Relaxed point defects in AlNbN2 (P63/mmc)

Each is one defect in a periodic cell, named by the atoms that it adds and removes. Nearby atoms may have rearranged, and its site needn't be the most stable one. Unless it was free, the lattice is the bulk crystal's, which may come from another functional.

One Al vacancy (Al23N48Nb24, charge -3), loosely relaxed in r2SCAN:
95
Lattice="8.7579 5.0564 0 0 10.1128 0 0 0 10.246" pbc="T T T"
N 2.919 1.687 1.104
N 1.461 4.223 1.109
N 4.371 4.212 1.108
N 2.925 6.739 1.107
N 5.839 6.743 1.106
N 4.385 9.269 1.109
N 7.298 9.28 1.11
N 5.831 11.795 1.109
N 8.757 11.8 1.106
N 0.001 1.788 1.184
N 7.211 4.166 1.186
N 1.548 9.22 1.187
Nb 1.441 0.833 2.521
Nb 7.322 5.896 2.522
Nb 0 8.451 2.523
Nb 0.002 3.39 2.569
Nb 2.91 3.371 2.556
Nb 5.821 3.361 2.57
Nb 1.466 5.91 2.557
Nb 4.382 5.892 2.557
Nb 2.94 8.415 2.572
Nb 5.849 8.429 2.557
Nb 4.374 10.949 2.557
Nb 7.291 10.963 2.558
N 0.002 1.686 4.008
N 2.912 1.682 4.011
N 1.464 4.222 4.018
N 4.372 4.214 4.019
N 7.299 4.216 4.005
N 2.924 6.736 4.02
N 5.846 6.738 4.01
N 0 6.752 4.01
N 1.461 9.271 4.006
N 4.387 9.271 4.019
N 7.297 9.276 4.018
N 5.833 11.793 4.019
Al 0 0.001 5.12
Al 1.457 2.525 5.121
Al 4.378 2.53 5.121
Al -0.001 5.057 5.12
Al 2.918 5.058 5.122
Al 5.844 5.058 5.121
Al 1.455 7.591 5.12
Al 4.378 7.587 5.12
Al 7.301 7.58 5.12
Al 2.913 10.114 5.121
Al 5.839 10.113 5.12
Al 7.3 12.648 5.119
N 1.457 0.845 6.233
N 2.923 3.379 6.223
N 5.846 3.378 6.231
N 1.459 5.895 6.223
N 4.37 5.904 6.222
N 7.298 5.901 6.233
N 2.909 8.434 6.23
N 5.833 8.435 6.221
N 8.756 8.42 6.229
N 7.294 10.95 6.221
N 4.385 10.958 6.222
N 8.756 13.486 6.232
Nb -0.001 1.665 7.719
Nb 2.935 1.695 7.669
Nb 1.461 4.205 7.683
Nb 4.383 4.227 7.685
Nb 7.321 4.228 7.717
Nb 2.906 6.744 7.684
Nb 5.823 6.752 7.67
Nb 1.434 9.285 7.717
Nb 4.371 9.279 7.683
Nb 7.293 9.262 7.684
Nb 5.85 11.799 7.685
Nb 8.751 11.781 7.671
N 1.546 0.894 9.055
N -0.001 3.371 9.136
N 2.925 3.377 9.13
N 5.84 3.374 9.135
N 1.458 5.892 9.13
N 4.371 5.905 9.132
N 7.212 5.95 9.055
N -0.001 8.329 9.056
N 2.915 8.43 9.134
N 5.832 8.433 9.133
N 7.296 10.949 9.134
N 4.386 10.961 9.131
Al 1.414 2.452 10.242
Al 4.379 2.53 10.242
Al 2.919 5.058 10.241
Al 5.929 5.057 10.243
Al 7.341 7.506 10.243
Al 4.377 7.587 10.243
Al 1.414 7.664 10.244
Al 2.828 10.115 10.243
Al 5.838 10.114 10.245
Al 8.757 10.113 10.244
Al 7.344 12.72 10.244

One Nb vacancy (Al24N48Nb23, charge +1), loosely relaxed in r2SCAN:
95
Lattice="8.7579 5.0564 0 0 10.1128 0 0 0 10.246" pbc="T T T"
Al 4.365 2.52 0.006
Al 2.904 5.051 0.006
Al 5.834 5.055 0.017
Al 1.459 7.601 0.006
Al 4.391 7.578 0.006
Al 2.921 10.112 0.016
Al 5.85 10.106 0.007
Al 8.757 10.118 0.017
Al 7.295 12.657 0.005
N 2.922 1.688 1.113
N 1.461 4.215 1.112
N 4.37 4.211 1.095
N 2.92 6.743 1.1
N 5.833 6.744 1.113
N 8.755 6.743 1.09
N 1.458 9.267 1.113
N 4.386 9.266 1.097
N 7.293 9.274 1.113
N 5.838 11.797 1.101
N 8.756 11.808 1.095
N 7.297 14.324 1.112
Nb 1.459 0.843 2.561
Nb 0 3.372 2.558
Nb 2.913 3.368 2.558
Nb 1.461 5.904 2.558
Nb 4.375 5.898 2.561
Nb 7.298 5.899 2.559
Nb 2.922 8.425 2.559
Nb 5.846 8.423 2.56
Nb 4.383 10.955 2.56
Nb 7.297 10.96 2.561
Nb 5.836 13.48 2.558
Nb 8.757 13.491 2.558
N 2.921 1.689 4.007
N 1.464 4.217 4.005
N 4.37 4.21 4.024
N 2.918 6.742 4.018
N 5.836 6.743 4.006
N 8.756 6.743 4.028
N 1.458 9.267 4.006
N 4.384 9.267 4.023
N 7.296 9.272 4.005
N 5.838 11.799 4.019
N 8.757 11.809 4.023
N 7.298 14.322 4.005
Al 4.366 2.52 5.112
Al 0 5.061 5.102
Al 2.904 5.05 5.113
Al 5.834 5.055 5.102
Al 1.459 7.6 5.112
Al 4.392 7.578 5.114
Al 2.921 10.111 5.103
Al 5.851 10.104 5.114
Al 7.296 12.657 5.113
Al 1.418 2.504 5.181
Al 8.756 5.103 5.181
Al 7.335 7.563 5.179
N 7.224 5.858 6.239
N 8.757 8.512 6.239
N 1.527 10.917 6.237
N 2.88 3.351 6.266
N 5.823 3.365 6.255
N 1.456 5.916 6.254
N 4.362 5.897 6.256
N 2.931 8.423 6.255
N 5.872 8.408 6.258
N 4.388 10.947 6.254
N 7.292 10.971 6.256
N 8.755 13.528 6.265
Nb 1.403 4.236 7.681
Nb 4.343 4.197 7.683
Nb 7.251 4.252 7.682
Nb 2.916 6.746 7.682
Nb 5.847 6.688 7.683
Nb 1.506 9.308 7.681
Nb 4.41 9.251 7.682
Nb 7.348 9.29 7.684
Nb 2.91 11.739 7.682
Nb 5.834 11.797 7.682
Nb 8.754 11.837 7.682
N 2.881 3.349 9.1
N 5.824 3.362 9.111
N 1.459 5.916 9.111
N 4.364 5.895 9.108
N 7.224 5.858 9.126
N 2.932 8.422 9.111
N 5.874 8.406 9.106
N -0.001 8.471 9.101
N 8.757 8.511 9.127
N 1.529 10.915 9.128
N 4.39 10.946 9.111
N 7.295 10.97 9.108
Al 1.417 2.506 10.184
Al 8.757 5.104 10.184
Al 7.333 7.564 10.185

One Nb vacancy (Al24N48Nb23, charge -1), loosely relaxed in r2SCAN:
95
Lattice="8.7579 5.0564 0 0 10.1128 0 0 0 10.246" pbc="T T T"
Al 4.366 2.52 0
Al 5.836 5.056 0.009
Al 4.392 7.58 0
Al 2.918 10.115 0.004
Al 8.754 10.112 0
N 2.921 1.688 1.118
N 1.461 4.215 1.11
N 4.374 4.213 1.103
N 0 6.745 1.098
N 2.918 6.745 1.103
N 5.831 6.749 1.121
N 8.757 6.745 1.098
N 1.457 9.263 1.115
N 4.381 9.268 1.1
N 7.293 9.273 1.112
N 5.838 11.799 1.107
N 7.299 14.317 1.121
Nb -0.001 3.376 2.558
Nb 2.909 3.369 2.559
Nb 1.461 5.899 2.559
Nb 4.376 5.9 2.56
Nb 7.296 5.897 2.559
Nb 0 8.431 2.559
Nb 2.923 8.426 2.56
Nb 5.846 8.426 2.561
Nb 1.459 10.952 2.561
Nb 4.381 10.953 2.559
Nb 7.298 10.955 2.561
Nb 5.836 13.481 2.561
N 0.001 1.689 4.02
N 2.919 1.689 4.003
N 1.463 4.217 4.007
N 4.375 4.212 4.015
N 0 6.746 4.021
N 2.918 6.745 4.015
N 5.833 6.747 3.997
N 1.457 9.262 4.004
N 4.38 9.269 4.02
N 7.294 9.272 4.006
N 5.839 11.799 4.013
N 7.299 14.316 3.998
Al 4.366 2.52 5.119
Al 2.908 5.051 5.12
Al 5.835 5.056 5.11
Al 1.456 7.598 5.124
Al 4.392 7.579 5.119
Al 2.917 10.115 5.116
Al 5.849 10.107 5.126
Al 8.756 10.111 5.119
Al 7.297 12.655 5.122
Al 1.418 2.501 5.202
Al 8.749 5.108 5.193
Al 7.337 7.554 5.197
N 2.915 3.368 6.236
N 7.216 5.85 6.202
N 1.46 5.913 6.245
N 4.368 5.899 6.239
N 2.93 8.419 6.246
N 5.852 8.417 6.244
N 8.751 8.491 6.233
N 1.513 10.908 6.223
N 4.384 10.956 6.24
N 7.292 10.974 6.243
N 5.828 13.475 6.245
N 8.75 13.517 6.255
Nb 2.881 1.694 7.683
Nb 1.426 4.191 7.681
Nb 4.367 4.208 7.683
Nb 7.254 4.26 7.681
Nb 2.923 6.74 7.681
Nb 5.846 6.727 7.682
Nb 1.514 9.333 7.681
Nb 4.394 9.265 7.681
Nb 7.366 9.262 7.684
Nb 5.832 11.796 7.682
Nb 8.756 11.826 7.682
N 2.917 3.368 9.128
N 1.463 5.913 9.119
N 4.37 5.898 9.124
N 2.932 8.418 9.12
N 5.853 8.417 9.12
N 8.752 8.49 9.133
N 1.515 10.907 9.142
N 4.387 10.954 9.125
N 7.292 10.973 9.122
N 5.829 13.473 9.121
N 8.752 13.516 9.11
N 7.217 5.848 9.163
Al 1.418 2.503 10.163
Al 2.908 5.052 10.244
Al 8.75 5.108 10.172
Al 1.456 7.598 10.24
Al 7.335 7.555 10.167
Al 5.849 10.108 10.24
Al 7.297 12.655 10.244

One Nb vacancy (Al24N48Nb23, charge -3, atomic moments summing to 1.7 μB), loosely relaxed in r2SCAN:
95
Lattice="8.7579 5.0564 0 0 10.1128 0 0 0 10.246" pbc="T T T"
Al 5.839 5.059 0.001
Al 2.917 10.114 0.002
N 2.925 1.693 1.124
N 1.468 4.217 1.12
N 4.377 4.214 1.106
N 2.917 6.744 1.11
N 5.832 6.75 1.124
N 8.755 6.745 1.116
N 1.456 9.259 1.125
N 4.378 9.271 1.109
N 7.289 9.273 1.122
N 5.837 11.801 1.111
N 8.757 11.799 1.104
N 7.299 14.315 1.122
Nb 1.46 0.842 2.559
Nb 0.002 3.373 2.56
Nb 2.914 3.369 2.559
Nb 5.837 3.369 2.56
Nb 1.461 5.901 2.559
Nb 4.377 5.9 2.56
Nb 7.299 5.898 2.56
Nb -0.001 8.43 2.559
Nb 2.92 8.426 2.56
Nb 5.844 8.427 2.561
Nb 4.379 10.956 2.559
Nb 7.298 10.957 2.56
N 2.926 1.694 3.995
N 1.469 4.218 3.998
N 4.378 4.213 4.012
N 0 6.742 4.015
N 2.918 6.744 4.009
N 5.833 6.748 3.994
N 8.756 6.745 4.003
N 1.456 9.258 3.995
N 4.378 9.27 4.011
N 7.291 9.273 3.996
N 5.838 11.799 4.008
N 7.299 14.314 3.997
Al 4.365 2.522 5.124
Al 2.908 5.053 5.126
Al 5.839 5.059 5.118
Al 1.457 7.598 5.125
Al 4.389 7.579 5.123
Al 2.916 10.115 5.116
Al 5.848 10.108 5.124
Al 8.756 10.106 5.124
Al 7.297 12.653 5.126
Al 1.409 2.497 5.21
Al 8.757 5.116 5.201
Al 7.347 7.555 5.215
N 0.002 3.439 6.194
N 2.916 3.373 6.226
N 1.46 5.915 6.231
N 4.368 5.899 6.226
N 7.234 5.853 6.185
N 2.925 8.422 6.229
N 5.832 8.431 6.22
N 1.524 10.909 6.18
N 4.385 10.955 6.227
N 7.292 10.969 6.225
N 5.826 13.475 6.233
N 8.754 13.499 6.236
Nb 2.876 1.693 7.682
Nb 1.417 4.183 7.682
Nb 4.365 4.213 7.683
Nb 7.276 4.269 7.682
Nb 2.923 6.741 7.682
Nb 5.878 6.763 7.682
Nb 7.314 9.225 7.682
Nb 1.471 9.312 7.681
Nb 4.384 9.267 7.681
Nb 5.838 11.79 7.682
Nb 8.752 11.808 7.682
N 2.917 3.371 9.139
N 1.462 5.915 9.134
N 4.369 5.899 9.139
N 2.926 8.421 9.136
N 5.833 8.431 9.144
N 4.386 10.953 9.138
N 7.293 10.968 9.14
N 5.828 13.474 9.132
N 8.756 13.499 9.128
N 0.002 3.438 9.171
N 7.234 5.853 9.181
N 1.525 10.908 9.184
Al 7.345 7.556 10.15
Al 1.409 2.497 10.154
Al 4.366 2.522 10.241
Al 2.908 5.053 10.239
Al 8.757 5.116 10.164
Al 1.457 7.598 10.239
Al 4.39 7.579 10.242
Al 5.849 10.108 10.241
Al 8.755 10.106 10.241
Al 7.297 12.653 10.239

One Nb vacancy (Al24N48Nb23, charge -5), relaxed in r2SCAN:
95
Lattice="8.7579 5.0564 0 0 10.1128 0 0 0 10.246" pbc="T T T"
N 0 1.686 1.13
N 2.927 1.694 1.127
N 1.47 4.218 1.126
N 4.378 4.215 1.111
N 2.917 6.742 1.115
N 5.829 6.75 1.126
N 1.456 9.26 1.128
N 4.378 9.271 1.113
N 7.286 9.275 1.127
N 5.837 11.801 1.115
N 8.756 11.799 1.111
N 7.299 14.316 1.126
Nb 1.458 0.844 2.558
Nb 0.001 3.369 2.561
Nb 2.915 3.369 2.559
Nb 5.839 3.372 2.56
Nb 1.459 5.899 2.559
Nb 4.379 5.899 2.559
Nb 7.3 5.9 2.561
Nb -0.001 8.432 2.559
Nb 2.92 8.428 2.56
Nb 5.842 8.425 2.56
Nb 4.379 10.955 2.56
Nb 7.299 10.957 2.559
N 2.928 1.695 3.992
N 1.471 4.218 3.993
N 4.378 4.214 4.007
N 0 6.743 4.007
N 2.919 6.741 4.003
N 5.829 6.749 3.991
N 8.756 6.743 3.989
N 1.456 9.258 3.991
N 4.378 9.27 4.006
N 7.287 9.275 3.991
N 5.839 11.799 4.003
N 7.301 14.315 3.993
Al 4.365 2.522 5.13
Al 2.905 5.051 5.13
Al 5.839 5.06 5.128
Al 1.457 7.6 5.13
Al 4.389 7.578 5.13
Al 2.915 10.115 5.127
Al 5.849 10.107 5.13
Al 8.755 10.111 5.128
Al 7.296 12.656 5.13
Al 1.4 2.496 5.229
Al 8.756 5.123 5.229
Al 7.355 7.552 5.23
N 2.926 3.378 6.218
N 5.824 3.362 6.213
N 1.46 5.917 6.212
N 4.361 5.897 6.212
N 7.233 5.864 6.162
N 2.928 8.417 6.21
N 5.827 8.434 6.215
N 8.756 8.502 6.161
N 1.522 10.919 6.16
N 4.391 10.952 6.21
N 7.291 10.972 6.212
N 8.755 13.474 6.217
Nb 2.874 1.689 7.682
Nb 1.436 4.178 7.683
Nb 4.381 4.218 7.682
Nb 7.317 4.251 7.683
Nb 2.916 6.745 7.682
Nb 5.879 6.748 7.682
Nb 7.312 9.231 7.682
Nb 1.433 9.307 7.682
Nb 4.37 9.275 7.682
Nb 5.834 11.798 7.682
Nb 8.754 11.794 7.682
N 2.927 3.376 9.148
N 5.826 8.434 9.149
N 8.757 13.474 9.148
N 1.462 5.915 9.152
N 4.362 5.897 9.153
N 7.235 5.864 9.204
N 2.929 8.417 9.154
N 8.756 8.5 9.204
N 1.523 10.919 9.205
N 4.393 10.951 9.154
N 7.292 10.971 9.154
N 5.826 13.473 9.152
Al -0.001 0.068 10.135
Al 1.401 2.496 10.136
Al 7.354 7.552 10.137
Al 4.365 2.521 10.235
Al 2.906 5.05 10.235
Al 5.84 5.06 10.238
Al 1.459 7.6 10.235
Al 4.39 7.578 10.234
Al 2.916 10.114 10.237
Al 5.849 10.106 10.235
Al 8.755 10.11 10.238
Al 7.297 12.656 10.235

One Nb vacancy (Al24N48Nb23, charge -2, atomic moments summing to 0.8 μB), loosely relaxed in r2SCAN:
95
Lattice="8.7579 5.0564 0 0 10.1128 0 0 0 10.246" pbc="T T T"
Al 5.839 5.059 0.004
Al 2.915 10.115 0.002
Al 8.755 10.111 0.004
N 2.925 1.693 1.122
N 1.467 4.218 1.12
N 4.376 4.214 1.102
N 2.918 6.743 1.106
N 5.83 6.749 1.121
N 8.756 6.743 1.11
N 1.456 9.262 1.122
N 4.378 9.271 1.104
N 7.289 9.274 1.12
N 5.837 11.799 1.106
N 8.757 11.8 1.102
N 7.299 14.318 1.12
Nb 0 3.372 2.559
Nb 2.916 3.37 2.559
Nb 1.462 5.903 2.559
Nb 4.375 5.899 2.56
Nb 7.298 5.898 2.56
Nb 0.001 8.431 2.559
Nb 2.918 8.425 2.56
Nb 5.843 8.427 2.56
Nb 1.461 10.955 2.56
Nb 4.38 10.958 2.56
Nb 7.297 10.957 2.56
Nb 5.836 13.481 2.559
N -0.001 1.686 4.009
N 2.926 1.694 3.997
N 1.467 4.218 3.999
N 4.376 4.213 4.016
N 0 6.744 4.016
N 2.918 6.743 4.013
N 5.832 6.748 3.997
N 1.456 9.26 3.997
N 4.378 9.271 4.016
N 7.291 9.273 3.998
N 5.838 11.798 4.013
N 7.299 14.317 3.999
Al 4.366 2.522 5.123
Al 2.907 5.05 5.123
Al 5.839 5.059 5.115
Al 1.458 7.598 5.123
Al 4.389 7.58 5.123
Al 2.914 10.115 5.117
Al 5.848 10.106 5.123
Al 8.756 10.111 5.115
Al 7.297 12.654 5.124
Al 0 0.056 5.2
Al 1.412 2.5 5.198
Al 7.344 7.557 5.198
N -0.001 3.448 6.2
N 2.906 3.365 6.238
N 5.827 3.366 6.238
N 1.458 5.912 6.238
N 4.365 5.898 6.235
N 7.23 5.861 6.199
N 2.924 8.423 6.236
N 5.848 8.422 6.235
N 1.525 10.918 6.192
N 4.386 10.953 6.237
N 7.292 10.967 6.235
N 8.756 13.499 6.238
Nb 2.881 1.663 7.682
Nb 1.416 4.195 7.682
Nb 4.363 4.209 7.682
Nb 7.291 4.262 7.683
Nb 2.917 6.745 7.682
Nb 5.87 6.716 7.682
Nb 1.462 9.317 7.682
Nb 4.388 9.263 7.681
Nb 7.337 9.253 7.682
Nb 5.836 11.8 7.682
Nb 8.752 11.813 7.682
N 2.908 3.364 9.127
N 5.828 3.364 9.127
N 1.46 5.911 9.126
N 4.366 5.898 9.129
N 0 8.441 9.127
N 2.926 8.422 9.129
N 5.849 8.421 9.129
N 4.387 10.952 9.128
N 7.293 10.966 9.13
N -0.001 3.448 9.165
N 7.23 5.861 9.166
N 1.526 10.918 9.173
Al -0.001 0.056 10.165
Al 1.411 2.501 10.167
Al 4.367 2.522 10.242
Al 2.907 5.051 10.241
Al 1.458 7.598 10.242
Al 4.39 7.58 10.242
Al 7.344 7.558 10.167
Al 5.849 10.106 10.242
Al 7.297 12.654 10.241

One Nb vacancy (Al24N48Nb23, charge -4, atomic moments summing to 0.8 μB), loosely relaxed in r2SCAN:
95
Lattice="8.7579 5.0564 0 0 10.1128 0 0 0 10.246" pbc="T T T"
N 0 1.686 1.117
N 2.928 1.694 1.126
N 1.469 4.218 1.124
N 4.38 4.216 1.109
N 2.917 6.742 1.113
N 5.827 6.75 1.125
N 1.457 9.259 1.126
N 4.377 9.271 1.11
N 7.286 9.275 1.125
N 5.837 11.8 1.114
N 8.756 11.796 1.11
N 7.299 14.316 1.124
Nb 1.459 0.842 2.559
Nb 2.917 3.37 2.559
Nb 5.837 3.37 2.559
Nb 1.461 5.902 2.56
Nb 4.375 5.9 2.559
Nb 7.299 5.901 2.561
Nb 0.001 8.432 2.559
Nb 2.92 8.425 2.56
Nb 5.843 8.427 2.56
Nb 8.756 8.427 2.561
Nb 4.382 10.955 2.56
Nb 7.296 10.956 2.559
N 0 1.686 4.003
N 2.928 1.695 3.993
N 1.471 4.219 3.994
N 4.38 4.215 4.01
N -0.001 6.74 4.009
N 2.918 6.742 4.005
N 5.828 6.749 3.993
N 1.456 9.258 3.994
N 4.377 9.271 4.009
N 7.287 9.275 3.993
N 5.838 11.799 4.005
N 7.3 14.314 3.995
Al 4.367 2.523 5.128
Al 2.908 5.052 5.128
Al 5.841 5.06 5.124
Al 1.457 7.598 5.128
Al 4.387 7.581 5.128
Al 2.913 10.116 5.124
Al 5.846 10.108 5.127
Al 8.755 10.109 5.124
Al 7.297 12.653 5.128
Al 1.407 2.5 5.223
Al 8.755 5.116 5.223
Al 7.349 7.555 5.218
N 2.926 3.379 6.22
N 1.461 5.911 6.222
N 4.365 5.9 6.221
N 7.232 5.866 6.178
N 2.923 8.42 6.22
N 5.833 8.43 6.224
N 8.753 8.501 6.177
N 1.521 10.92 6.173
N 4.388 10.955 6.221
N 7.29 10.967 6.22
N 5.83 13.477 6.222
N 8.755 13.475 6.221
Nb 2.862 1.693 7.682
Nb 1.436 4.17 7.682
Nb 4.379 4.216 7.682
Nb 7.324 4.256 7.683
Nb 2.915 6.746 7.681
Nb 5.885 6.735 7.682
Nb 7.328 9.231 7.682
Nb 1.423 9.318 7.682
Nb 4.37 9.274 7.682
Nb 5.832 11.8 7.681
Nb 8.754 11.796 7.682
N 2.928 3.377 9.145
N 1.463 5.91 9.142
N 4.366 5.9 9.144
N 2.925 8.419 9.145
N 5.834 8.43 9.141
N 4.389 10.953 9.144
N 7.29 10.965 9.144
N 5.831 13.475 9.142
N 8.757 13.474 9.144
N 7.232 5.866 9.188
N 8.753 8.501 9.188
N 1.521 10.92 9.191
Al 1.407 2.5 10.142
Al 8.756 5.116 10.142
Al 7.348 7.555 10.148
Al 4.368 2.523 10.237
Al 2.908 5.052 10.237
Al 5.841 5.06 10.242
Al 1.458 7.597 10.237
Al 4.388 7.581 10.237
Al 2.914 10.115 10.241
Al 5.847 10.106 10.237
Al 8.756 10.109 10.241
Al 7.297 12.653 10.237

One N vacancy (Al24N47Nb24, charge -1), loosely relaxed in r2SCAN:
95
Lattice="8.7579 5.0564 0 0 10.1128 0 0 0 10.246" pbc="T T T"
Al 1.506 2.523 0.024
Al 2.911 5.052 0.004
Al 5.829 5.058 0.003
Al 1.459 7.582 0.002
Al 7.24 7.603 0.029
Al 0.019 10.081 0.007
Al 2.923 10.111 -0.001
Al 5.83 10.12 -0.001
Al 4.387 12.641 0.001
Al 7.297 12.648 0.005
N 1.446 4.221 1.097
N 4.368 4.212 1.105
N 7.283 4.237 1.099
N 2.901 6.742 1.109
N 5.777 6.752 1.099
N 1.486 9.264 1.087
N 4.372 9.273 1.099
N 7.266 9.3 1.097
N 2.971 11.792 1.093
N 5.842 11.812 1.108
N 8.752 11.816 1.108
Nb 7.267 5.973 2.524
Nb 8.701 8.388 2.493
Nb 1.498 10.973 2.544
Nb 2.908 3.341 2.563
Nb 5.843 3.386 2.563
Nb 1.443 5.891 2.558
Nb 4.356 5.896 2.559
Nb 2.914 8.432 2.566
Nb 5.812 8.432 2.567
Nb 0.013 8.484 2.559
Nb 4.39 10.959 2.565
Nb 7.296 10.962 2.558
N 1.46 4.208 4.022
N 4.38 4.205 4.015
N 2.908 6.734 4.01
N 5.819 6.737 4.021
N 0.002 6.75 4.006
N 8.75 6.751 3.996
N 1.461 9.258 4.035
N 4.373 9.272 4.025
N 7.295 9.277 4.018
N 2.942 11.802 4.034
N 5.849 11.804 4.013
N 7.304 14.324 4.026
Al 1.451 2.532 5.105
Al 4.38 2.529 5.122
Al 0.002 5.047 5.106
Al 2.914 5.046 5.118
Al 5.844 5.054 5.112
Al 8.754 5.064 5.101
Al 1.453 7.584 5.117
Al 4.375 7.581 5.121
Al 7.3 7.587 5.112
Al 2.911 10.116 5.115
Al 5.84 10.113 5.122
Al 7.305 12.647 5.115
N 1.451 0.849 6.237
N 2.916 3.37 6.243
N 5.838 3.373 6.241
N 1.454 5.896 6.237
N 4.374 5.894 6.237
N 7.297 5.905 6.237
N 2.918 8.423 6.239
N 5.838 8.425 6.239
N 8.752 8.425 6.24
N 4.382 10.955 6.241
N 7.3 10.956 6.237
N 8.754 13.484 6.243
Nb 2.915 1.685 7.683
Nb 1.456 4.207 7.689
Nb 4.376 4.214 7.684
Nb 7.299 4.222 7.688
Nb 2.918 6.739 7.68
Nb 5.835 6.744 7.687
Nb 8.753 6.744 7.691
Nb 1.456 9.273 7.68
Nb 4.376 9.268 7.679
Nb 7.293 9.266 7.688
Nb 5.838 11.799 7.68
Nb 8.754 11.795 7.682
N 2.921 3.368 9.13
N 5.839 3.372 9.129
N 1.456 5.898 9.13
N 4.37 5.896 9.128
N 0 8.426 9.129
N 2.917 8.422 9.122
N 5.828 8.429 9.124
N 4.383 10.954 9.123
N 7.296 10.96 9.13
N 1.451 0.847 9.15
N 7.311 5.912 9.168
N 8.754 8.403 9.17
Al 4.361 7.586 10.245
Al 8.751 10.117 10.245

One N vacancy (Al24N47Nb24, charge -3), loosely relaxed in r2SCAN:
95
Lattice="8.7579 5.0564 0 0 10.1128 0 0 0 10.246" pbc="T T T"
Al 4.374 2.526 0.002
Al 2.914 5.057 0.004
Al 5.829 5.053 0.002
Al 1.46 7.588 0.002
Al 4.378 7.584 0.002
Al 5.839 10.113 0.003
Al 8.755 10.122 0.002
Al 7.295 12.645 0.003
Al 1.458 2.53 0.078
Al 8.755 5.055 0.073
Al 7.292 7.585 0.077
N 4.361 4.204 1.093
N 1.471 4.275 1.085
N 2.919 6.746 1.1
N 5.781 6.728 1.08
N -0.001 6.761 1.093
N 1.506 9.234 1.079
N 4.391 9.264 1.094
N 7.285 9.325 1.081
N 2.976 11.777 1.079
N 5.835 11.798 1.101
N 7.251 14.284 1.084
Nb 1.456 0.848 2.477
Nb 0 3.389 2.501
Nb 7.278 5.886 2.501
Nb 2.882 3.35 2.56
Nb 5.829 3.366 2.56
Nb 1.462 5.913 2.559
Nb 4.371 5.894 2.563
Nb 2.927 8.43 2.562
Nb 5.873 8.409 2.562
Nb 0 8.472 2.559
Nb 4.382 10.949 2.56
Nb 7.3 10.965 2.565
N 1.466 4.231 4.044
N 4.369 4.209 4.026
N 2.917 6.744 4.021
N 8.752 6.744 3.978
N 1.461 9.256 4.042
N 4.382 9.268 4.022
N 2.931 11.802 4.04
N 5.835 11.799 4.02
N 8.756 11.808 4.024
N 7.289 14.308 4.045
N 5.813 6.751 4.051
N 7.279 9.288 4.051
Al 1.448 2.526 5.09
Al 4.369 2.532 5.115
Al 2.914 5.052 5.116
Al 5.843 5.064 5.101
Al 8.754 5.066 5.089
Al 1.452 7.59 5.116
Al 4.379 7.587 5.118
Al 7.298 7.584 5.094
Al 2.903 10.121 5.097
Al 5.836 10.111 5.117
Al 8.753 10.104 5.102
Al 7.299 12.646 5.117
N 1.447 0.85 6.237
N 2.911 3.371 6.244
N 5.831 3.374 6.241
N 1.454 5.903 6.241
N 4.373 5.896 6.24
N 7.3 5.906 6.236
N 2.92 8.428 6.238
N 5.838 8.428 6.249
N 8.753 8.42 6.237
N 4.378 10.955 6.238
N 7.298 10.961 6.241
N 8.753 13.489 6.244
Nb 2.907 1.685 7.688
Nb 1.45 4.206 7.688
Nb 4.369 4.213 7.683
Nb 7.3 4.225 7.689
Nb 2.916 6.744 7.68
Nb 5.837 6.746 7.689
Nb 8.753 6.742 7.697
Nb 1.454 9.28 7.685
Nb 4.379 9.269 7.68
Nb 7.295 9.268 7.689
Nb 5.835 11.802 7.679
Nb 8.754 11.804 7.683
N 2.909 3.366 9.132
N 5.83 3.37 9.124
N 1.457 5.907 9.123
N 4.368 5.896 9.123
N 0 8.438 9.132
N 2.924 8.424 9.12
N 5.84 8.427 9.13
N 4.385 10.954 9.121
N 7.296 10.966 9.123
N 1.447 0.847 9.153
N 7.303 5.908 9.157
N 8.752 8.416 9.159
Al 2.924 10.11 10.243
